Relaxed structures: amorphous Ge26Se52S22

A learned potential made each cell by melting and quenching, and DFT then relaxed it at 0 K.

A cell of the glass, with its volume free (26 Ge, 22 S and 52 Se atoms), relaxed in r2SCAN+rVV10:
100
Lattice="14.5676 0 0 0 14.5676 0 0 0 14.5676" pbc="T T T"
Se 4.446 0.021 0.148
Se 5.373 11.053 0.152
Ge 2.507 6.506 0.334
S 11.706 11.027 0.341
Ge 9.508 10.67 0.41
Se 0.325 7.406 0.532
Ge 5.48 3.301 0.621
S 3.668 1.977 0.822
Se 7.581 2.258 0.994
Se 10.855 5.934 0.973
Se 8.641 6.66 1.137
Ge 4.218 9.462 1.456
Ge 7.102 11.899 1.515
Se 10.16 0.047 1.781
Se 5.278 5.154 2.112
Se 11.807 7.693 2.209
Se 2.951 5.296 2.338
S 8.518 10.38 2.387
Se 11.046 2.074 2.572
Se 2.385 10.478 2.57
S 1.55 0.237 2.707
Se 6.388 13.51 3.036
S 5.26 8.572 3.22
S 14.093 3.606 3.329
S 8.372 6.618 3.337
Se 14.181 14.178 3.634
Ge 8.589 14.312 3.574
Ge 13.023 1.694 3.891
S 3.065 0.242 4.038
Ge 10.478 7.143 4.079
Se 11.47 12.394 4.053
Ge 3.706 9.684 4.381
Se 3.492 2.391 4.497
Se 8.124 1.825 4.616
Se 13.965 9.673 4.603
Se 10.764 4.94 4.941
Ge 13.036 4.294 5.198
Se 9.563 12.992 5.322
Se 10.133 8.995 5.537
Ge 11.943 10.55 5.462
S 5.042 11.091 5.46
S 2.509 8.384 5.725
Se 6.593 0.544 5.988
S 12.66 2.244 6.057
Se 6.731 4.251 6.404
Se 14.365 5.793 6.418
Ge 0.965 9.884 6.375
S 1.726 12.026 6.378
Se 3.297 2.469 6.821
Ge 3.784 11.675 7.19
Ge 5.652 2.314 7.265
S 8.908 6.736 7.496
S 12.018 11.248 7.584
Se 5.123 7.219 7.873
Se 7.319 10.642 7.921
Se 12.67 5.937 8.099
S 4.742 13.489 8.142
Ge 6.984 5.798 8.174
Se 12.54 9.195 8.278
Se 0.294 9.303 8.58
Se 0.549 1.592 8.749
S 3.564 10.141 8.789
Ge 5.622 9.27 8.927
S 8.386 13.812 9.043
Se 9.555 2.787 9.102
S 9.363 7.799 9.167
Ge 6.549 12.497 9.17
Se 1.659 5.204 9.36
Se 5.711 1.961 9.619
Ge 13.929 4.688 9.709
S 13.422 2.488 9.791
Ge 7.934 1.244 9.965
Se 2.335 1.897 10.235
S 7.051 5.398 10.371
Se 10.658 6.417 10.361
Ge 9.124 4.582 10.619
Se 1.726 12.515 10.559
Se 6.239 9.406 11.207
Se 5.752 11.718 11.317
Se 12.562 12.595 11.525
Ge 1.373 6.024 11.571
Se 1.91 8.327 11.565
Ge 2.352 14.54 11.617
Se 9.651 10.377 11.682
Se 13.661 5.457 11.951
S 8.114 0.752 12.135
Se 12.779 8.632 12.192
Se 4.609 0.171 12.384
Ge 0.197 12.563 12.359
Ge 11.782 10.702 12.676
Se 5.755 3.826 12.874
Se 9.646 4.091 12.863
Ge 7.785 2.675 13.241
Se 2.609 4.844 13.208
Ge 0.311 8.882 13.222
Se 0.74 0.075 13.353
Se 8.979 8.936 13.447
Se 0.691 11.033 14.119
Se 8.466 12.711 14.327
S 4.058 8.004 14.353

A cell of the glass, with its volume free (26 Ge, 22 S and 52 Se atoms), relaxed in r2SCAN+rVV10:
100
Lattice="14.475 0 0 0 14.475 0 0 0 14.475" pbc="T T T"
Ge 7.874 10.875 0.048
Se 5.532 11.274 0.015
Se 10.495 1.388 0.311
S 1.597 11.457 0.445
Ge 3.356 0.132 0.569
Se 8.57 8.712 0.727
Se 2.198 2.217 0.77
Ge 11.998 5.756 0.845
Se 13.393 7.697 0.913
Se 2.054 9.337 1.109
Se 9.148 3.125 1.16
Se 8.538 12.775 1.318
Se 14.069 0.241 1.438
Se 5.537 0.558 1.377
Ge 12.334 1.831 1.749
Se 13.393 3.976 1.678
Ge 6.193 12.771 1.745
Se 2.723 12.72 1.916
Ge 12.827 12.749 1.89
S 5.037 8.534 2.065
Ge 7.152 7.883 2.45
S 6.919 5.627 2.524
Se 10.467 6.555 2.471
Se 14.195 10.926 2.592
Se 2.179 6.049 3.023
Ge 4.162 7.235 3.641
S 5.704 11.866 3.742
Se 11.383 1.339 3.893
Se 9.286 10.226 3.921
Se 11.527 12.635 3.891
Se 11.221 4.914 4.148
Se 12.426 10.404 4.129
Se 5.868 5.757 4.461
S 0.409 14.433 4.566
Se 7.924 8.449 4.655
Ge 7.766 11.884 4.664
Se 8.504 14.142 4.673
Se 14.083 3.631 5.143
Se 13.944 7.641 5.102
Ge 1.693 6.842 5.222
Ge 13.318 1.371 5.277
S 3.295 8.408 5.352
Se 8.075 3.315 5.526
Se 3.169 2.002 5.968
Se 9.88 4.909 5.952
Se 2.312 12.294 6.011
Ge 1.752 0.12 6.348
Ge 1.418 3.466 6.638
S 4.309 11.751 6.789
S 2.343 5.482 6.89
Ge 7.725 13.91 6.894
Se 12.761 10.93 6.992
Se 7.61 11.559 7.032
S 5.736 0.405 7.105
Ge 13.577 8.705 7.222
Se 12.526 0.693 7.419
Se 7.02 3.981 7.513
Ge 0.29 0.756 8.241
S 8.836 0.648 8.402
Ge 6.884 1.787 8.435
S 1.004 8.762 8.401
S 4.089 10.536 8.397
Se 12.039 7.373 8.488
S 0.766 2.896 8.696
S 13.51 5.801 8.969
S 12.815 11.122 9.361
Se 8.622 9.095 9.456
Ge 0.467 7.234 9.973
Se 0.867 13.788 10.03
Se 11.03 12.064 10.079
Se 4.161 11.729 10.25
Se 5.565 1.621 10.362
Se 6.04 5.356 10.429
S 2.548 6.516 10.487
Se 6.415 12.287 10.515
Se 11.49 14.403 10.509
Se 9.455 7.499 10.981
Ge 7.431 10.246 11.183
S 2.615 2.916 11.371
Se 13.752 8.467 11.631
Ge 13.569 14.146 11.598
Ge 6.46 3.378 11.655
Se 8.779 2.852 11.787
Ge 7.338 6.813 11.815
Ge 2.424 4.989 12.139
Se 5.891 8.684 12.107
S 13.935 1.641 12.607
S 9.014 10.949 12.605
Se 13.564 12.126 12.898
S 2.817 14.189 12.896
Ge 1.692 1.666 12.975
Se 0.285 5.032 13.05
Se 11.286 5.314 13.084
Ge 0.259 7.366 13.467
Ge 9.207 4.323 13.575
Se 5.234 3.297 13.722
Se 4.176 5.369 13.757
S 7.627 5.866 13.823
S 2.388 8.202 13.757
Se 11.674 12.328 14.264

A cell of the glass, with its volume free (26 Ge, 22 S and 52 Se atoms), relaxed in r2SCAN+rVV10:
100
Lattice="14.6134 0 0 0 14.6134 0 0 0 14.6134" pbc="T T T"
Se 1.166 10.375 0.042
Se 8.105 0.267 0.129
Ge 7.629 4.806 0.219
Ge 3.403 7.646 0.19
Ge 5.67 10.258 0.39
Se 2.95 5.345 0.622
Se 11.847 1.249 0.77
Ge 9.588 1.926 0.959
Se 12.477 8.584 1.245
Se 8.306 6.799 1.289
Se 7.835 10.804 1.252
S 6.291 3.467 1.408
Se 2.034 13.482 1.399
Se 14.473 7.423 1.669
Ge 4.098 14.547 1.792
Se 0.28 3.28 2.343
S 3.459 8.235 2.334
Se 4.356 10.272 2.389
Ge 12.614 2.644 2.547
S 11.719 4.706 2.613
Ge 13.842 5.386 2.771
S 5.66 13.298 2.852
Se 8.972 2.467 3.184
S 9.733 13.441 3.202
Se 3.687 1.407 3.597
S 11.182 10.245 4.038
S 14.26 12.336 3.976
Ge 10.14 0.741 4.288
Se 12.418 1.349 4.545
Ge 4.502 14.045 4.665
Se 14.366 6.307 4.881
Ge 10.032 11.989 4.881
S 3.085 12.363 5.078
Ge 12.81 11.182 5.25
S 3.432 4.903 5.487
Se 7.829 11.451 5.515
Ge 0.999 12.972 5.646
Se 7.014 4.213 5.74
Se 0.616 0.715 5.816
Se 14.405 4.335 6.163
Se 10.686 4.13 6.307
Se 9.15 0.5 6.409
S 11.527 12.609 6.427
Se 14.121 9.732 6.543
Se 5.735 14.588 6.616
Se 2.688 1.486 6.705
Ge 5.221 5.407 6.704
S 5.649 7.602 6.651
Ge 1.885 4.834 7.113
Se 8.343 9.825 7.15
Ge 8.652 4.597 7.431
Ge 10.342 2.181 7.589
Se 0.435 11.648 7.586
S 4.785 11.054 7.778
Se 1.896 7.028 8.029
Ge 4.651 13.236 8.276
S 12.26 1.406 8.447
Se 2.234 2.904 8.511
Se 8.849 6.671 8.542
Ge 6.53 7.146 8.659
Ge 6.718 10.525 8.767
Se 2.398 13.833 8.886
S 8.742 2.937 8.966
Se 5.332 5.122 9.078
S 11.841 10.405 9.318
Se 13.492 5.242 9.616
Se 7.669 12.401 9.846
S 12.473 8.579 9.858
Ge 0.72 6.65 10.052
S 6.36 8.782 10.153
Se 5.735 13.658 10.32
Se 1.984 12.135 10.5
Ge 11.642 1.049 10.567
Se 14.579 8.826 10.72
S 10.412 10.928 10.731
Se 9.533 0.08 10.968
Se 0.586 2.327 11.276
Se 2.527 5.855 11.416
Se 13.037 13.933 11.41
Ge 13.489 3.966 11.621
Se 11.349 3.038 11.795
Ge 10.926 12.903 11.789
Se 6.617 2.805 12.261
Se 1.884 13.525 12.403
Se 6.407 5.086 12.779
S 10.803 6.944 13.158
Se 1.787 2.462 13.272
Se 1.811 8.604 13.281
Ge 1.61 4.828 13.361
Se 13.904 5.3 13.523
Se 12.206 8.606 13.534
Se 8.79 7.611 13.734
S 4.843 11.855 13.65
Se 5.519 8.184 13.848
Ge 2.686 12.142 14.148
Se 10.841 12.577 14.154
S 9.546 3.782 14.343
S 4.458 0.8 14.407
Se 9.654 10.522 14.359
Ge 6.394 1.872 14.453

A cell of the glass, with its volume free (26 Ge, 22 S and 52 Se atoms), relaxed in r2SCAN+rVV10:
100
Lattice="14.5012 0 0 0 14.5012 0 0 0 14.5012" pbc="T T T"
Ge 3.763 5.086 0.137
Ge 5.71 11.3 0.069
Ge 2.087 11.292 0.21
S 0.11 4.108 0.727
Se 0.244 12.66 0.675
Se 6.522 2.895 1.432
Se 0.512 2.088 1.487
S 11.166 11.803 1.466
Se 14.466 7.487 1.597
Se 8.469 10.925 1.613
Se 12.174 14.309 2.013
Se 6.099 10.435 2.237
Ge 0.979 5.431 2.312
Se 2.648 10.235 2.308
Se 3.365 5.409 2.44
S 7.941 6.263 2.598
S 13.233 1.744 2.737
Se 5.229 14.415 2.897
Se 2.883 14.474 2.971
Ge 7.683 4.095 3.075
Se 9.876 3.291 3.511
Ge 2.392 12.219 3.551
Se 8.548 14.154 3.687
Ge 13.765 7.965 3.809
S 12.63 9.866 4.184
S 0.195 4.644 4.291
Se 8.913 9.219 4.387
Se 12.052 6.459 4.493
S 6.132 3.853 4.671
Ge 7.796 7.134 4.658
Se 0.452 12.207 4.914
Ge 9.416 1.505 4.971
Se 1.389 8.124 4.964
S 4.223 11.68 5.036
Ge 11.092 8.531 5.135
Ge 5.437 13.718 5.142
Se 5.54 7.695 5.211
Se 7.631 12.938 5.467
Se 11.519 0.769 5.803
Ge 1.143 5.986 5.865
Se 12.554 2.85 6.126
Se 9.005 5.854 6.231
Se 0.779 14.175 6.176
Se 3.094 4.728 6.282
Ge 7.405 4.09 6.476
Se 4.494 0.49 6.896
S 3.401 11.43 6.886
Se 8.19 1.932 7.005
Ge 4.702 6.301 6.971
Se 12.129 12.384 7.334
Ge 2.69 13.51 7.419
Se 10.886 8.543 7.509
Se 11.243 4.024 7.645
S 14.273 5.973 7.657
Se 9.883 12.511 7.889
Se 0.205 9.825 7.98
Se 3.853 8.209 8.121
Ge 12.384 10.197 8.24
Se 6.108 4.892 8.293
Se 1.667 1.995 8.771
Ge 0.421 7.684 8.977
Se 6.323 12.6 9.004
S 12.558 0.905 9.514
S 2.41 12.962 9.549
Ge 11.683 2.955 9.713
S 2.538 7.503 9.733
Se 6.687 10.513 9.885
S 7.736 14.138 9.987
Se 9.594 13.086 10.242
Ge 2.514 0.515 10.434
Ge 14.358 1.911 10.351
Se 11.554 10.441 10.455
Se 9.589 3.075 10.731
Se 3.717 4.594 10.742
Se 13.484 4.047 10.81
S 13.762 7.442 10.894
Se 4.729 0.713 11.153
Se 4.837 10.11 11.338
Se 0.917 10.83 11.469
Ge 13.409 9.57 11.601
S 1.893 4.859 11.938
Se 0.911 0.773 12.139
Ge 4.622 2.873 12.122
S 6.845 3.025 12.258
Se 12.082 13.203 12.67
Ge 10.128 2.798 13.057
Se 1.954 9.538 13.118
S 5.67 9.468 13.25
S 2.28 6.248 13.376
S 12.242 2.291 13.55
S 12.713 9.483 13.721
Se 9.094 0.876 13.96
Se 5.79 6.16 14.005
S 3.615 2.899 14.118
Ge 7.162 4.253 14.1
Se 9.451 4.834 14.14
Se 3.88 12.761 14.144
Ge 11.404 0.323 14.292
Ge 12.628 11.641 14.374
Se 7.77 12.45 14.387

A cell of the glass, with its volume free (26 Ge, 22 S and 52 Se atoms), relaxed in r2SCAN+rVV10:
100
Lattice="14.4578 0 0 0 14.4578 0 0 0 14.4578" pbc="T T T"
Ge 2.122 5.079 0.304
Ge 7.352 7.526 0.449
Se 9.196 13.372 0.425
Ge 3.848 8.028 0.628
Ge 0.369 8.096 0.616
Se 2.381 2.737 0.696
Ge 9.606 4.566 0.692
Se 14.374 5.778 0.829
Se 8.098 2.72 0.938
Se 2.626 12.807 1.097
Ge 4.648 11.534 1.21
S 11.611 8.557 1.406
Se 8.001 9.613 1.433
Se 5.857 0.067 1.506
Se 12.691 2.871 1.606
S 3.487 6.134 1.728
Se 12.042 0.669 1.786
S 6.671 6.193 2.1
Se 4.285 9.51 2.397
S 0.587 9.236 2.52
S 10.206 5.215 2.726
S 5.946 12.638 2.657
Se 1.746 2.943 2.985
Ge 12.947 8.883 3.184
Ge 8.47 6.494 3.343
Se 9.09 8.804 3.385
S 5.593 3.241 3.534
Se 7.803 0.183 4.372
Ge 3.626 2.532 4.388
S 12.775 7.071 4.491
Se 9.779 13.411 4.693
Se 4.226 0.279 4.896
Se 12.477 10.5 4.882
Se 10.07 2.78 5.109
S 0.521 13.89 5.074
Ge 6.085 4.452 5.378
Se 13.711 3.145 5.482
Se 7.983 5.84 5.548
Se 4.121 5.744 5.679
Ge 8.286 1.672 6.193
Ge 12.945 8.552 6.168
Ge 2.434 14.023 6.245
Ge 14.261 1.052 6.423
Se 2.984 3.779 6.356
Se 6.797 12.019 6.394
Ge 11.744 2.661 6.722
Ge 8.986 12.874 6.858
Se 6.475 2.876 7.118
S 3.111 12.08 7.144
Se 0.593 8.686 7.283
S 12.338 0.622 7.476
S 7.978 8.604 7.649
Se 1.74 1.193 7.843
S 10.438 11.508 7.862
Se 11.609 7.81 7.975
Se 8.833 0.422 8.134
Ge 6.85 10.475 8.148
S 11.109 4.034 8.337
S 0.091 5.249 8.442
Se 4.822 9.366 8.695
Ge 13.812 7.346 8.788
Se 5.266 5.594 8.996
Ge 6.457 7.658 9.032
Ge 2.264 12.292 9.23
Se 0.032 13.181 9.185
Ge 12.941 4.258 9.609
S 13.425 11.3 9.725
S 8.116 3.459 9.966
Ge 9.748 11.508 10
Se 7.406 11.571 10.185
Se 2.162 10.158 10.33
Se 13.636 2.106 10.368
Se 3.772 13.663 10.49
Ge 6.773 5.072 10.765
Se 7.795 7.218 10.946
Se 10.703 9.547 10.904
Se 12.103 5.814 11.223
Se 13.765 7.485 11.164
S 10.436 13.263 11.235
Se 0.14 10.725 11.467
Se 9.458 3.123 11.7
Se 2.465 3.267 12.008
Se 2.244 14.159 12.22
Se 6.643 0.539 12.256
Se 0.205 2.649 12.399
S 2.472 5.407 12.546
Se 5.862 4.187 12.753
Se 9.678 9.986 13
Ge 7.588 2.571 13.092
Ge 10.462 12.233 13.235
Se 5.537 7.903 13.424
S 1.92 12.405 13.53
Se 5.858 11.486 13.605
Se 9.127 6.437 13.752
S 2.114 8.579 13.759
Se 11.593 3.742 14.143
Se 12.864 8.983 14.068
Ge 6.965 13.556 14.09
Se 12.671 12.293 14.239
S 12.996 14.451 14.298

A cell of the glass, with its volume free (26 Ge, 22 S and 52 Se atoms), relaxed in r2SCAN+rVV10:
100
Lattice="14.2638 0 0 0 14.2638 0 0 0 14.2638" pbc="T T T"
S 5.967 4.33 0.231
Ge 4.034 3.179 0.326
Se 10.588 6.522 0.284
Se 1.378 0.073 0.533
S 5.493 10.847 0.457
S 13.858 8.881 0.794
Se 11.547 0.248 0.987
Ge 13.691 1.313 1.099
Ge 4.03 9.252 1.141
Ge 12.124 12.223 1.121
Ge 6.815 2.501 1.24
Se 4.826 1.193 1.322
S 2.469 4.327 1.423
Se 10.154 10.957 1.453
Ge 12.382 7.377 1.577
S 10.772 3.468 1.986
Se 13.901 5.608 2.032
S 2.381 10.475 2.041
Se 4.752 7.37 2.494
Ge 5.805 11.352 2.597
Se 7.025 13.376 2.603
Se 13.28 11.696 3.121
Ge 12.595 4.009 3.162
Se 14.038 2.125 3.31
S 7.491 2.849 3.365
Se 2.93 3.817 3.525
S 7.357 10.013 3.521
Ge 11.309 10.375 3.451
Ge 9.669 2.369 3.594
Se 11.561 8.041 3.685
Se 5.059 4.718 3.827
Se 3.705 11.076 3.757
Se 10.118 0.059 4.004
Ge 6.311 8.127 4.103
Se 8.136 6.597 4.37
Se 2.077 7.357 4.528
Ge 6.572 13.869 4.88
Se 11.798 4.889 5.218
Se 4.661 0.997 5.293
Se 10.163 11.034 5.445
Se 10.124 3.304 5.769
Se 8.674 0.273 5.872
Se 0.532 6.207 5.899
Se 5.759 11.92 5.999
Se 13.744 9.905 6.13
Se 5.479 8.514 6.317
Ge 3.505 7.254 6.429
Se 1.956 12.365 6.429
Se 5.915 4.595 6.482
Se 8.504 7.337 6.62
Ge 4.085 13.474 6.741
Ge 11.521 9.829 6.965
S 12.7 13.577 6.962
Se 10.76 7.537 7.189
Se 3.744 5.009 7.272
Ge 0.372 8.058 7.373
Se 13.881 2.385 7.474
S 2.449 8.636 7.935
Ge 12.361 0.934 8.483
Se 6.913 1.912 8.643
Se 7.139 4.218 8.604
Se 13.595 4.405 8.602
Ge 13.396 12.298 8.648
Se 1.451 11.785 8.658
Se 7.773 11.89 8.916
Se 4.526 1.839 8.987
S 4.267 13.957 8.953
S 13.275 7.56 9.106
Se 10.144 1.535 9.234
Se 11.624 10.845 9.16
Se 8.642 8.248 9.953
Se 2.231 6.119 10.08
Se 1.056 4.122 10.26
Ge 7.507 10.229 10.622
Se 13.198 14.04 10.575
Se 1.185 0.501 10.748
S 10.721 5.545 10.935
Ge 0.444 7.526 10.85
Ge 8.307 13.071 10.899
S 10.143 0.15 10.982
S 5.48 6.363 10.99
Se 5.155 10.14 10.975
Se 0.809 9.78 11.534
Ge 7.578 6.851 11.574
S 6.521 14.127 11.813
Se 8.916 4.941 12.026
Se 7.254 1.879 12.12
S 11.425 9.023 12.085
Ge 5.153 8.162 12.309
S 8.634 11.309 12.251
Se 3.191 2.788 12.366
S 13.847 6.314 12.526
Ge 11.691 6.849 12.494
Ge 1.251 1.563 12.939
Ge 13.262 9.751 13.092
S 7.13 8.09 13.389
S 13.062 11.947 13.37
S 13.714 2.722 13.598
Se 3.213 7.924 13.584
Se 8.546 1.701 14.092
